Relaxed surfaces of Pd2PtCu (Cmmm)

Miller indices refer to the conventional cell with roughly a = 5.5 Å, b = 7.8 Å, c = 2.8 Å. A slab's termination, or an adsorbate's site, needn't be the most stable one. Unless it was free, the lattice is the bulk crystal's, which may come from another functional.

A (110) slab (4 Cu, 8 Pd and 4 Pt atoms), relaxed in r2SCAN with the first 8 atoms held:
16
Lattice="2.7288 0 0 0 4.7176 0 0 0 29.7805" pbc="T T F"
Cu 1.364 0 11.569
Pd 0 2.359 11.569
Pd 0 0.813 13.783
Pt 1.364 3.172 13.783
Cu 1.364 1.626 15.997
Pd 0 3.984 15.997
Pt 1.364 0.08 18.212
Pd 0 2.438 18.212
Pd 0 0.772 7.098
Cu 1.364 3.131 7.229
Pt 1.364 1.546 9.356
Pd 0 3.92 9.363
Pd 0 0.879 20.406
Cu 1.364 3.249 20.433
Pt 1.364 1.708 22.606
Pd 0 4.044 22.639

A (021) slab (7 Cu, 14 Pd and 7 Pt atoms), relaxed in r2SCAN:
28
Lattice="5.45 0 0 -2.7735 4.6915 0 0 0 27.6589" pbc="T T F"
Pd -0.711 1.952 7.133
Pd 0.634 4.31 7.133
Pt 2.004 1.966 7.18
Cu -2.114 4.316 7.231
Pd 2.048 0.388 9.394
Cu 4.762 0.393 9.359
Pt 0.654 2.736 9.381
Pd 3.385 2.731 9.394
Pd 0.676 1.167 11.603
Cu 3.403 1.168 11.613
Pt -0.705 3.511 11.604
Pd 2.016 3.516 11.603
Pd -0.691 1.949 13.829
Cu 2.034 1.949 13.829
Pt -2.078 4.295 13.829
Pd 0.647 4.295 13.829
Cu 0.666 2.73 16.046
Pd 2.052 0.382 16.056
Pt 4.773 0.386 16.055
Pd 3.392 2.731 16.056
Pd 0.684 1.167 18.265
Pt 3.414 1.162 18.278
Cu -0.693 3.505 18.3
Pd 2.02 3.509 18.265
Cu -2.041 4.273 20.428
Pd -0.671 1.945 20.526
Pt 2.065 1.931 20.479
Pd 0.661 4.279 20.526

A (100) slab (6 Cu, 12 Pd and 6 Pt atoms), relaxed in r2SCAN:
24
Lattice="2.7288 0 0 0 7.7363 0 0 0 30.484" pbc="T T F"
Pd 0 1.886 7.278
Pt 1.364 3.874 8.548
Cu 1.364 0.058 8.559
Pd 0 5.843 9.69
Pd 0 1.94 9.925
Cu 1.364 3.905 11.196
Pt 1.364 7.698 11.201
Pd 0 5.783 12.519
Pd 0 1.916 12.567
Pt 1.364 3.868 13.892
Cu 1.364 7.716 13.895
Pd 0 1.931 15.245
Pd 0 5.799 15.239
Pt 1.364 -0.001 16.592
Cu 1.364 3.848 16.588
Pd 0 5.785 17.917
Pd 0 1.915 17.965
Cu 1.364 0.036 19.288
Pt 1.364 3.83 19.283
Pd 0 5.808 20.559
Pd 0 1.975 20.794
Pt 1.364 0.006 21.936
Cu 1.364 3.926 21.925
Pd 0 5.754 23.206

A (010) slab (4 Cu, 8 Pd and 4 Pt atoms), relaxed in r2SCAN with the first 8 atoms held:
16
Lattice="2.7288 0 0 0 5.4013 0 0 0 27.8185" pbc="T T F"
Pd 0 1.35 11.008
Pd 0 4.051 11.008
Pt 1.364 0 12.942
Cu 1.364 2.701 12.942
Pd 0 1.35 14.876
Pd 0 4.051 14.876
Cu 1.364 0 16.81
Pt 1.364 2.701 16.81
Pd 0 1.322 7.193
Pd 0 4.079 7.193
Cu 1.364 0 9.075
Pt 1.364 2.701 9.085
Pd 0 1.34 18.736
Pd 0 4.062 18.736
Cu 1.364 2.701 20.548
Pt 1.364 0 20.669
